Relaxed structures from a DFT study of interstitial H in amorphous In-Ga-Zn oxide (In:Ga:Zn = 1:1:2)

They can include metastable forms and reference structures, such as a clean host or a free molecule. Learned potentials proposed many of the starting structures, and made any amorphous part.

A periodic cell (Ga18In18O90Zn36), relaxed in r2SCAN:
162
Lattice="12.7258 0 0 0 12.7258 0 0 0 12.7258" pbc="T T T"
Zn 6.253 10.117 0.035
O 4.428 4.127 0.103
Zn 10.838 7.275 0.142
O 7.226 11.747 0.08
In 3.522 2.249 0.172
Ga 0.714 8.87 0.268
O 12.482 1.038 0.383
O 9.954 2.45 0.419
O 9.989 12.258 0.414
Zn 0.792 5.585 0.584
O 7.528 7.949 0.655
O 12.408 10.361 0.784
O 2.348 8.47 0.891
Ga 8.322 3.092 1.023
O 12.611 7.351 0.979
In 1.017 12.143 1.078
O 7.057 1.737 1.233
O 2.215 1.202 1.426
O 12.297 4.345 1.412
O 2.611 5.537 1.52
Zn 3.597 9.713 1.603
O 9.596 9.837 1.628
Zn 8.512 11.633 1.588
Zn 10.793 0.903 1.663
Zn 0.439 2.517 1.741
O 5.757 5.874 1.937
O 5.562 9.882 1.898
Ga 4.289 4.721 2
Ga 8.831 8.203 1.995
O 10.233 6.954 2.105
O 4.225 2.8 2.377
Zn 10.595 4.982 2.393
Zn 2.417 7.218 2.444
O 2.478 11.056 2.427
O 8.946 3.924 2.517
In 11.24 10.683 2.663
Zn 3.166 0.146 2.836
Zn 5.929 1.776 2.826
In 5.825 7.8 2.759
Zn 12.053 7.516 2.874
O 5.027 0.096 3.038
O 11.721 1.936 2.977
O 0.064 12.089 2.987
O 3.837 8.228 3.228
Ga 5.827 11.185 3.242
O 10.064 12.318 3.168
O 7.566 11.696 3.309
O 7.736 8.286 3.44
O 1.421 2.917 3.535
O 12.069 9.168 3.793
Ga 3.21 3.032 3.922
O 3.618 4.848 3.92
O 1.02 6.834 3.9
O 6.415 3.124 4.142
Ga 8.036 3.936 4.125
Zn 0.265 1.016 4.22
In 0.802 4.777 4.189
O 11.422 4.759 4.215
In 1.224 10.77 4.223
Zn 10.845 2.812 4.405
Ga 8.956 11.768 4.502
O 2.105 0.116 4.561
O 8.559 5.529 4.716
O 5.393 10.361 4.796
O 5.715 7.281 4.999
O 9.057 2.692 5.09
Zn 4.444 5.847 5.325
In 7.859 7.36 5.292
In 4.139 8.759 5.298
O 2.109 9.293 5.377
O 9.461 10.258 5.437
O 3.598 2.348 5.614
Zn 10.317 5.588 5.607
Ga 1.424 7.566 5.68
O 12.459 10.955 5.713
O 11.997 1.919 5.817
Zn 5.588 3.128 5.874
O 9.931 7.476 5.941
In 11.312 9.166 5.898
O 8.907 0.061 6.091
Ga 2.992 0.586 6.092
O 1.303 4.487 6.162
Ga 8.193 1.79 6.409
O 3.068 6.989 6.374
Zn 5.729 11.041 6.543
O 12.582 7.56 6.566
Zn 10.761 0.942 6.839
O 6.45 1.693 6.816
O 4.919 4.669 6.81
O 4.447 12.447 6.851
Zn 12.655 3.357 7.025
In 2.936 3.811 7.318
O 7.896 4.318 7.282
O 10.992 4.575 7.286
O 4.562 9.526 7.302
Zn 0.315 11.719 7.339
O 1.747 0.314 7.388
O 7.548 7.275 7.399
In 9.189 10.978 7.423
O 7.143 10.373 7.708
Zn 9.368 7.682 7.865
O 11.172 12.178 7.912
Ga 5.291 0.882 8.039
O 9.27 1.949 7.97
Zn 11.966 6.31 7.984
Zn 6.252 8.597 7.952
Ga 9.442 3.866 8.106
O 10.38 9.364 8.081
In 6.452 5.439 8.265
O 3.999 2.127 8.443
Zn 3.409 6.769 8.366
In 3.035 10.245 8.44
O 1.216 2.961 8.46
O 1.029 10.4 8.593
O 5.32 7.149 8.901
O 3.221 4.935 9.103
O 0.718 6.099 9.092
O 6.341 0.114 9.28
In 2.239 1.164 9.271
O 10.475 6.924 9.274
Zn 8.099 0.998 9.351
O 8.89 11.882 9.385
O 2.997 8.38 9.598
Zn 7.036 11.058 9.636
O 3.394 11.934 9.716
Ga 10.712 12.243 9.68
O 6.095 4.074 9.811
O 9.294 4.125 9.908
Zn 11.012 8.905 9.945
Zn 4.331 3.523 10.037
In 1.308 4.342 10.115
O 0.592 0.328 10.236
Zn 1.345 7.411 10.321
O 10.713 1.114 10.54
Ga 9.564 5.846 10.526
O 11.375 10.842 10.63
In 0.765 10.931 10.572
In 4.846 8.387 10.66
O 6.775 9.468 10.694
Zn 7.604 3.524 10.79
O 7.892 6.57 10.839
O 2.803 2.609 10.912
O 7.711 1.541 11.235
O 0.399 8.856 11.157
Ga 12.385 1.486 11.307
O 12.595 3.292 11.265
Zn 8.205 8.384 11.457
Ga 3.778 11.751 11.517
O 1.684 5.849 11.607
O 10.096 8.695 11.724
O 4.479 10.111 11.944
Zn 9.439 0.949 11.967
O 10.588 5.621 12.008
O 4.923 6.947 12.074
O 2.048 11.441 12.141
O 4.699 0.536 12.245
Zn 3.445 5.787 12.33
Ga 6.554 0.681 12.479
Zn 11.175 3.865 12.463
Zn 10.596 10.491 12.481
O 7.686 4.287 12.558
In 6.681 6.045 12.669

A periodic cell (Ga18HIn18O90Zn36, net moment 1 μB), relaxed in r2SCAN:
163
Lattice="12.7258 0 0 0 12.7258 0 0 0 12.7258" pbc="T T T"
In 6.579 5.942 0.03
In 3.51 2.235 0.118
Zn 10.815 7.267 0.104
O 4.41 4.1 0.204
Ga 0.691 8.846 0.219
O 9.991 12.229 0.345
O 12.486 1.03 0.364
O 9.929 2.41 0.368
Zn 0.76 5.574 0.556
O 7.595 7.763 0.571
O 12.388 10.347 0.717
O 2.338 8.445 0.819
Ga 8.319 3.072 0.994
O 12.589 7.341 0.951
In 1.011 12.143 1.052
O 7.002 1.774 1.167
O 12.274 4.305 1.342
O 2.242 1.223 1.412
O 2.57 5.532 1.536
Zn 3.59 9.723 1.483
Zn 8.509 11.598 1.486
Zn 10.788 0.889 1.617
O 9.565 9.773 1.562
Zn 0.451 2.517 1.746
O 5.582 9.798 1.812
O 5.688 5.84 2.004
Ga 8.819 8.126 1.954
Ga 4.211 4.691 2.079
O 10.241 6.905 2.079
Zn 10.642 4.946 2.353
Zn 2.393 7.25 2.412
O 2.463 11.033 2.367
O 8.978 3.887 2.491
O 4.373 2.819 2.595
In 11.221 10.653 2.578
Zn 3.157 0.125 2.813
In 5.787 7.784 2.788
Zn 5.996 1.641 2.869
Zn 12.037 7.488 2.86
O 0.044 12.064 2.938
O 5.016 12.724 2.891
O 11.721 1.905 2.958
O 10.038 12.283 3.09
O 3.805 8.256 3.205
Ga 5.81 11.105 3.161
O 7.545 11.614 3.179
O 7.73 8.197 3.402
O 1.437 2.933 3.507
O 12.05 9.165 3.741
O 1.017 6.877 3.878
Ga 3.218 3.007 4.025
O 3.467 4.877 3.986
Ga 8.189 3.807 4.137
Zn 0.251 0.958 4.207
In 0.909 4.815 4.189
O 11.486 4.799 4.169
In 1.199 10.745 4.173
O 7.006 2.39 4.347
Zn 10.998 2.849 4.419
Ga 8.911 11.683 4.39
O 2.097 0.077 4.524
O 8.485 5.458 4.747
O 5.423 10.313 4.742
O 5.688 7.292 4.999
H 5.961 4.536 5.158
In 7.821 7.321 5.302
In 4.105 8.77 5.278
O 9.317 2.876 5.356
Zn 4.478 5.798 5.352
O 2.082 9.32 5.382
O 9.437 10.236 5.389
Zn 10.321 5.576 5.546
O 3.366 2.359 5.72
Ga 1.417 7.58 5.667
O 12.434 10.965 5.657
O 12.071 1.869 5.827
In 11.295 9.177 5.849
O 8.672 0.006 5.923
Ga 7.969 1.692 5.928
O 9.907 7.453 5.879
Ga 2.972 0.566 6.062
O 1.232 4.588 6.208
O 3.075 7.029 6.347
O 12.565 7.578 6.534
Zn 5.712 11.1 6.466
O 4.615 12.643 6.624
Zn 6.279 3.849 6.709
Zn 10.665 1.132 6.873
Zn 12.632 3.374 7.009
O 4.732 4.869 7.045
O 6.597 2.012 7.107
O 10.955 4.571 7.24
In 2.873 3.78 7.3
O 4.492 9.632 7.251
In 9.15 11.018 7.349
Zn 0.233 11.72 7.304
O 1.861 0.087 7.417
O 7.546 7.466 7.426
O 7.843 4.674 7.502
O 7.102 10.46 7.67
Zn 9.4 7.755 7.801
O 11.094 12.253 7.816
O 9.195 1.956 7.871
Zn 11.976 6.282 7.897
Zn 6.177 8.738 7.898
Ga 5.308 0.978 7.964
Ga 9.396 3.808 8.002
O 10.394 9.427 8.003
Zn 3.503 6.719 8.316
O 1.197 2.9 8.433
In 2.901 10.219 8.373
O 3.995 2.148 8.483
O 0.897 10.356 8.568
In 6.801 5.881 8.889
O 5.312 7.338 8.974
O 3.158 4.945 9.114
O 0.613 6.031 9.126
O 6.273 0.124 9.235
Zn 8.02 1.034 9.174
In 2.252 1.129 9.247
O 10.514 6.964 9.186
O 8.843 11.907 9.318
O 2.937 8.366 9.561
Zn 7.006 11.087 9.619
Ga 10.663 12.246 9.602
O 3.357 11.872 9.684
O 9.311 4.114 9.83
Zn 11.034 8.906 9.878
Zn 4.337 3.569 9.97
O 6.095 4.215 9.959
In 1.281 4.302 10.108
O 0.593 0.318 10.201
Zn 1.315 7.372 10.271
Ga 9.676 5.828 10.411
O 10.711 1.093 10.502
In 0.72 10.923 10.546
O 7.943 6.56 10.584
O 11.33 10.842 10.558
In 4.727 8.445 10.72
O 6.724 9.503 10.745
Zn 7.66 3.497 10.774
O 2.797 2.633 10.891
O 7.695 1.543 11.149
O 0.364 8.835 11.112
O 12.566 3.26 11.232
Ga 12.371 1.455 11.279
Zn 8.16 8.339 11.418
Ga 3.734 11.761 11.479
O 1.676 5.827 11.596
O 10.063 8.659 11.648
Zn 9.404 0.91 11.893
O 10.6 5.615 11.943
O 4.909 6.89 12.028
O 4.399 10.127 12.011
O 2.009 11.454 12.104
O 4.676 0.538 12.181
Ga 6.53 0.718 12.405
Zn 11.146 3.839 12.414
Zn 3.415 5.749 12.352
Zn 10.569 10.454 12.404
O 7.759 4.327 12.535
Zn 6.237 10.178 12.696
O 7.22 11.79 12.718

A periodic cell (Ga18HIn18O90Zn36, net moment 1 μB), relaxed in HSE06:
163
Lattice="12.7258 0 0 0 12.7258 0 0 0 12.7258" pbc="T T T"
O 7.207 11.801 0.002
In 3.499 2.217 0.109
In 6.596 5.973 0.105
Zn 10.831 7.285 0.107
O 4.397 4.067 0.211
Ga 0.714 8.87 0.225
O 9.978 12.249 0.321
O 12.494 1.048 0.368
O 9.9 2.443 0.362
Zn 0.762 5.59 0.56
O 7.637 7.747 0.583
O 12.399 10.367 0.712
O 2.344 8.456 0.849
O 12.602 7.367 0.946
Ga 8.279 3.083 0.976
In 1.02 12.158 1.052
O 6.987 1.768 1.158
O 12.252 4.325 1.335
O 2.254 1.215 1.409
O 2.582 5.533 1.517
Zn 8.514 11.602 1.483
Zn 10.783 0.9 1.596
Zn 3.577 9.698 1.591
O 9.574 9.778 1.563
Zn 0.423 2.538 1.757
O 5.573 9.795 1.813
O 5.663 5.865 2.011
Ga 8.836 8.139 1.974
Ga 4.204 4.678 2.079
O 10.248 6.917 2.08
Zn 10.595 4.945 2.356
Zn 2.399 7.225 2.426
O 2.446 11.043 2.382
O 8.893 3.911 2.484
O 4.363 2.817 2.61
In 11.228 10.66 2.561
Zn 3.157 0.126 2.825
In 5.792 7.789 2.829
Zn 5.98 1.642 2.866
Zn 12.044 7.5 2.855
O 0.041 12.061 2.93
O 5.016 12.712 2.927
O 11.702 1.905 2.96
O 10.035 12.276 3.062
O 3.817 8.24 3.214
Ga 5.82 11.1 3.164
O 7.553 11.602 3.19
O 7.731 8.19 3.407
O 1.435 2.971 3.483
O 12.036 9.18 3.729
O 1.008 6.853 3.877
Ga 3.208 3.037 4.032
O 3.486 4.89 3.963
Zn 0.223 0.948 4.209
Ga 8.132 3.818 4.156
In 0.86 4.806 4.2
O 11.459 4.787 4.16
In 1.197 10.755 4.176
O 6.953 2.395 4.384
Zn 10.958 2.841 4.422
Ga 8.925 11.714 4.385
O 2.078 0.071 4.528
O 8.485 5.467 4.73
O 5.415 10.28 4.726
H 5.981 4.463 4.994
O 5.703 7.295 5.015
O 9.27 2.88 5.348
Zn 4.529 5.765 5.344
In 7.831 7.306 5.299
In 4.097 8.746 5.287
O 2.085 9.293 5.321
O 9.466 10.28 5.389
Zn 10.305 5.566 5.548
O 3.313 2.353 5.707
Ga 1.424 7.569 5.657
O 12.462 10.946 5.668
O 12.04 1.873 5.82
O 9.918 7.467 5.849
In 11.306 9.188 5.83
O 8.699 0.056 5.906
Ga 7.905 1.718 5.927
Ga 2.936 0.577 6.068
O 1.229 4.588 6.197
O 3.081 7.025 6.349
Zn 5.69 11.083 6.434
O 12.572 7.591 6.517
O 4.552 12.594 6.653
Zn 10.606 1.122 6.837
O 4.758 4.726 6.919
Zn 12.643 3.356 6.998
O 10.972 4.585 7.238
O 4.48 9.62 7.247
O 6.643 1.822 7.266
In 2.885 3.799 7.275
In 9.155 11.034 7.334
Zn 0.235 11.721 7.316
O 1.799 0.17 7.411
O 7.584 7.516 7.408
Zn 6.2 3.665 7.51
O 7.881 4.698 7.512
O 7.103 10.487 7.646
Zn 9.451 7.773 7.763
O 11.091 12.264 7.806
O 9.22 1.987 7.903
Zn 12.008 6.289 7.889
Zn 6.183 8.758 7.864
Ga 9.429 3.823 8.015
O 10.4 9.455 7.987
Ga 5.241 0.826 8.054
Zn 3.535 6.699 8.309
O 1.216 2.937 8.43
In 2.932 10.19 8.428
O 4.007 2.11 8.483
O 0.941 10.375 8.582
In 6.915 5.981 8.87
O 5.354 7.332 8.951
Zn 7.947 1.023 9.124
O 3.167 4.937 9.113
O 0.62 6.053 9.142
In 2.223 1.162 9.233
O 10.529 6.983 9.176
O 8.84 11.927 9.286
O 6.209 0.041 9.354
O 6.141 4.082 9.626
O 2.985 8.343 9.568
Zn 7.04 11.047 9.629
Ga 10.656 12.271 9.583
O 3.345 11.89 9.66
O 9.337 4.135 9.842
Zn 11.027 8.937 9.862
Zn 4.318 3.562 9.954
In 1.287 4.325 10.098
O 0.607 0.337 10.219
Zn 1.34 7.383 10.29
Ga 9.718 5.844 10.403
O 10.727 1.094 10.511
In 0.721 10.949 10.547
O 11.338 10.866 10.533
O 7.98 6.559 10.582
Zn 7.655 3.524 10.727
In 4.772 8.418 10.714
O 6.755 9.469 10.756
O 2.805 2.631 10.892
O 7.675 1.564 11.126
O 0.411 8.869 11.121
O 12.578 3.271 11.219
Ga 12.376 1.469 11.285
Zn 8.19 8.334 11.443
Ga 3.732 11.768 11.452
O 1.685 5.825 11.598
O 10.088 8.68 11.643
Zn 9.394 0.948 11.873
O 4.413 10.13 11.919
O 10.586 5.632 11.958
O 4.951 6.824 11.961
O 2.013 11.473 12.099
O 4.67 0.536 12.176
Ga 6.524 0.724 12.382
Zn 11.155 3.852 12.4
Zn 3.427 5.731 12.354
Zn 10.591 10.485 12.388
O 7.651 4.303 12.501
Zn 6.196 10.215 12.687

A periodic cell (Ga18HIn18O90Zn36, charge -1), relaxed in r2SCAN:
163
Lattice="12.7258 0 0 0 12.7258 0 0 0 12.7258" pbc="T T T"
O 7.211 11.771 0
In 3.513 2.204 0.122
Zn 10.803 7.265 0.106
O 4.387 4.076 0.21
Ga 0.689 8.853 0.229
O 12.48 1.063 0.411
O 9.903 2.424 0.406
O 9.983 12.242 0.36
Zn 0.737 5.567 0.573
O 7.59 7.777 0.554
O 12.384 10.354 0.732
O 2.331 8.437 0.835
Ga 8.281 3.076 1.041
O 12.579 7.35 0.955
O 6.952 1.782 1.096
In 1.001 12.154 1.072
O 2.265 1.186 1.417
O 12.218 4.338 1.374
O 2.561 5.515 1.544
Zn 3.58 9.706 1.518
Zn 8.501 11.598 1.499
O 9.563 9.78 1.562
Zn 10.755 0.904 1.653
Zn 0.371 2.553 1.777
O 5.571 9.757 1.817
O 5.684 5.83 1.971
Ga 8.801 8.138 1.953
Ga 4.217 4.667 2.077
O 10.23 6.929 2.072
Zn 10.536 4.971 2.437
Zn 2.387 7.23 2.42
O 2.434 11.007 2.39
O 8.89 3.901 2.541
O 4.389 2.79 2.607
In 11.22 10.65 2.584
Zn 3.147 0.099 2.832
Zn 5.995 1.556 2.818
In 5.781 7.746 2.802
O 5.001 12.651 2.812
Zn 12.033 7.487 2.865
O 11.652 1.937 3.009
O 0.026 12.085 2.956
O 10.028 12.271 3.091
O 3.799 8.232 3.224
Ga 5.813 11.06 3.163
O 7.55 11.556 3.201
O 7.714 8.223 3.403
O 1.431 2.921 3.49
O 12.052 9.167 3.753
O 1.015 6.874 3.892
Ga 3.215 2.993 4.019
O 3.483 4.858 3.975
O 7.307 2.057 4.072
Zn 0.212 0.99 4.224
Ga 8.018 3.893 4.196
In 0.905 4.802 4.199
O 11.509 4.796 4.182
In 1.185 10.753 4.19
Ga 8.918 11.677 4.404
O 2.078 0.083 4.533
Zn 10.869 2.876 4.461
O 8.681 5.563 4.591
H 6.451 4.291 4.829
O 5.403 10.314 4.76
O 5.698 7.262 4.997
In 7.856 7.295 5.292
In 4.112 8.756 5.293
Zn 4.422 5.818 5.357
O 2.087 9.331 5.392
O 9.438 10.235 5.408
O 9.221 3.011 5.471
Zn 10.373 5.607 5.567
O 3.355 2.357 5.716
Ga 1.412 7.591 5.675
O 12.428 10.969 5.677
Ga 7.947 1.647 5.767
O 12.021 1.891 5.834
O 8.784 0.027 5.942
O 9.937 7.487 5.928
In 11.3 9.181 5.874
Ga 2.961 0.571 6.067
O 1.265 4.576 6.21
O 3.061 7.053 6.373
Zn 6.335 3.936 6.494
Zn 5.694 11.109 6.483
O 12.578 7.591 6.563
O 4.619 12.666 6.6
Zn 10.623 1.125 6.882
O 6.6 2.06 6.94
Zn 12.651 3.374 7.014
O 4.763 4.872 6.993
In 2.933 3.806 7.312
O 10.976 4.585 7.253
O 4.495 9.636 7.265
Zn 0.23 11.732 7.323
O 1.861 0.09 7.43
O 7.545 7.483 7.408
In 9.164 11.024 7.37
O 7.845 4.726 7.459
O 7.106 10.474 7.662
Zn 9.387 7.775 7.825
O 11.108 12.262 7.848
Ga 5.359 1.058 7.875
Ga 9.373 3.81 7.942
Zn 11.963 6.286 7.918
Zn 6.187 8.742 7.899
O 9.246 1.962 7.961
O 10.4 9.442 8.034
Zn 3.522 6.685 8.324
O 1.222 2.904 8.435
In 2.888 10.189 8.382
O 4.021 2.157 8.478
O 0.887 10.356 8.578
In 6.772 5.847 8.859
O 5.316 7.338 8.969
O 6.3 0.163 9.146
O 0.602 6.034 9.142
Zn 8.05 1.043 9.166
O 3.154 4.944 9.164
O 10.507 6.984 9.202
In 2.278 1.135 9.253
O 8.851 11.898 9.342
O 2.934 8.354 9.572
Zn 6.992 11.116 9.599
Ga 10.666 12.26 9.629
O 3.331 11.836 9.701
O 9.279 4.14 9.788
Zn 11.044 8.917 9.897
Zn 4.345 3.568 9.984
O 6.096 4.227 10.013
In 1.279 4.303 10.113
O 0.626 0.338 10.247
Zn 1.314 7.365 10.288
Ga 9.651 5.833 10.398
O 10.734 1.094 10.547
O 7.915 6.571 10.574
In 0.73 10.937 10.556
O 11.342 10.857 10.583
In 4.731 8.435 10.716
O 6.717 9.52 10.722
Zn 7.681 3.49 10.781
O 2.806 2.611 10.895
O 7.704 1.526 11.127
O 0.368 8.842 11.12
Ga 12.388 1.474 11.315
O 12.568 3.28 11.274
Zn 8.157 8.352 11.396
Ga 3.722 11.733 11.493
O 1.657 5.826 11.618
O 10.056 8.672 11.654
Zn 9.404 0.936 11.915
O 10.579 5.624 11.93
O 4.896 6.875 12.019
O 4.398 10.104 12.019
O 4.675 0.514 12.146
O 2.004 11.428 12.137
Ga 6.529 0.698 12.368
Zn 11.117 3.859 12.446
Zn 3.403 5.733 12.359
Zn 10.561 10.466 12.416
O 7.773 4.327 12.541
In 6.589 5.945 12.716
Zn 6.233 10.156 12.706

A periodic cell (Ga18HIn18O90Zn36, charge -1), relaxed in HSE06:
163
Lattice="12.7258 0 0 0 12.7258 0 0 0 12.7258" pbc="T T T"
In 6.596 5.958 0.039
O 7.2 11.78 0.021
In 3.495 2.181 0.086
Zn 10.81 7.265 0.099
O 4.364 4.036 0.235
Ga 0.704 8.866 0.236
O 12.494 1.067 0.414
O 9.896 2.434 0.403
O 9.981 12.241 0.352
Zn 0.748 5.582 0.575
O 7.613 7.76 0.559
O 12.393 10.364 0.734
O 12.584 7.363 0.948
O 2.328 8.446 0.868
Ga 8.277 3.08 1.041
O 6.953 1.787 1.096
In 1.012 12.163 1.078
O 2.289 1.177 1.406
O 12.209 4.35 1.357
O 2.57 5.518 1.537
Zn 8.51 11.585 1.501
Zn 10.76 0.9 1.644
Zn 3.57 9.688 1.596
O 9.571 9.772 1.57
Zn 0.344 2.576 1.786
O 5.567 9.754 1.828
O 5.657 5.842 1.975
Ga 8.808 8.137 1.962
Ga 4.206 4.651 2.084
O 10.234 6.933 2.067
Zn 10.527 4.974 2.436
Zn 2.393 7.215 2.435
O 2.423 11.019 2.404
O 8.875 3.908 2.54
In 11.227 10.65 2.572
O 4.392 2.8 2.655
Zn 3.157 0.099 2.835
Zn 5.984 1.563 2.815
In 5.781 7.742 2.826
O 5.011 12.643 2.834
Zn 12.034 7.5 2.855
O 11.644 1.931 3.012
O 0.025 12.082 2.952
O 10.03 12.255 3.079
O 3.809 8.225 3.232
Ga 5.823 11.057 3.172
O 7.56 11.534 3.211
O 7.713 8.194 3.403
O 1.423 2.95 3.482
O 12.037 9.176 3.746
O 1.006 6.862 3.893
Ga 3.198 3.015 4.034
O 3.464 4.873 3.971
O 7.291 2.065 4.077
Zn 0.201 0.989 4.227
Ga 8.013 3.889 4.2
In 0.885 4.805 4.219
O 11.503 4.792 4.178
In 1.181 10.772 4.194
Ga 8.929 11.682 4.402
O 2.073 0.09 4.537
Zn 10.867 2.876 4.468
O 8.678 5.554 4.599
H 6.45 4.3 4.838
O 5.395 10.308 4.761
O 5.696 7.27 5.003
In 7.854 7.273 5.289
In 4.106 8.761 5.295
O 2.089 9.324 5.336
Zn 4.412 5.827 5.351
O 9.458 10.257 5.415
O 9.209 3.002 5.467
Zn 10.369 5.603 5.57
O 3.327 2.362 5.719
Ga 1.409 7.607 5.659
O 12.449 10.946 5.689
Ga 7.932 1.648 5.76
O 12.005 1.891 5.838
O 8.783 0.037 5.933
O 9.939 7.494 5.904
In 11.298 9.183 5.861
Ga 2.948 0.58 6.073
O 1.254 4.567 6.212
O 3.054 7.073 6.364
Zn 6.325 3.932 6.528
Zn 5.672 11.107 6.484
O 12.58 7.602 6.551
O 4.602 12.668 6.602
Zn 10.6 1.116 6.879
O 6.595 2.048 6.941
Zn 12.641 3.367 7.02
O 4.727 4.855 6.969
In 2.914 3.798 7.309
O 10.967 4.591 7.257
O 4.484 9.629 7.267
Zn 0.241 11.72 7.335
O 1.833 0.138 7.426
O 7.554 7.479 7.388
In 9.161 11.025 7.362
O 7.841 4.729 7.473
O 7.106 10.473 7.65
Zn 9.397 7.776 7.798
O 11.111 12.26 7.845
Ga 5.351 1.05 7.875
Zn 11.98 6.297 7.919
Zn 6.193 8.732 7.87
O 9.246 1.97 7.973
Ga 9.37 3.813 7.951
O 10.387 9.451 8.022
Zn 3.553 6.668 8.307
O 1.216 2.914 8.443
In 2.919 10.161 8.44
O 4.01 2.145 8.467
O 0.93 10.365 8.595
In 6.802 5.855 8.879
O 5.342 7.33 8.962
O 6.297 0.155 9.136
O 3.141 4.936 9.147
Zn 8.044 1.037 9.167
In 2.266 1.143 9.244
O 0.589 6.037 9.17
O 10.51 6.994 9.188
O 8.858 11.896 9.327
O 2.971 8.332 9.584
Zn 7.002 11.107 9.582
Ga 10.669 12.256 9.618
O 3.333 11.837 9.699
O 9.275 4.152 9.791
Zn 4.344 3.567 9.944
Zn 11.018 8.928 9.881
O 6.1 4.218 9.975
In 1.276 4.308 10.108
O 0.642 0.338 10.261
Zn 1.337 7.361 10.306
Ga 9.666 5.842 10.383
O 10.748 1.075 10.553
O 7.939 6.581 10.555
In 0.732 10.941 10.562
O 11.354 10.856 10.567
In 4.765 8.412 10.717
O 6.725 9.517 10.725
Zn 7.671 3.505 10.79
O 2.809 2.602 10.879
O 7.698 1.529 11.129
O 0.412 8.859 11.134
Ga 12.396 1.469 11.317
O 12.575 3.272 11.261
Zn 8.162 8.348 11.404
Ga 3.718 11.728 11.488
O 1.677 5.808 11.617
O 10.064 8.682 11.65
Zn 9.409 0.947 11.912
O 10.574 5.63 11.92
O 4.922 6.842 11.995
O 4.4 10.096 11.972
O 4.679 0.507 12.139
O 2.002 11.441 12.139
Ga 6.53 0.703 12.373
Zn 11.126 3.865 12.425
Zn 3.422 5.71 12.367
Zn 10.579 10.473 12.409
O 7.74 4.331 12.555
Zn 6.199 10.184 12.706
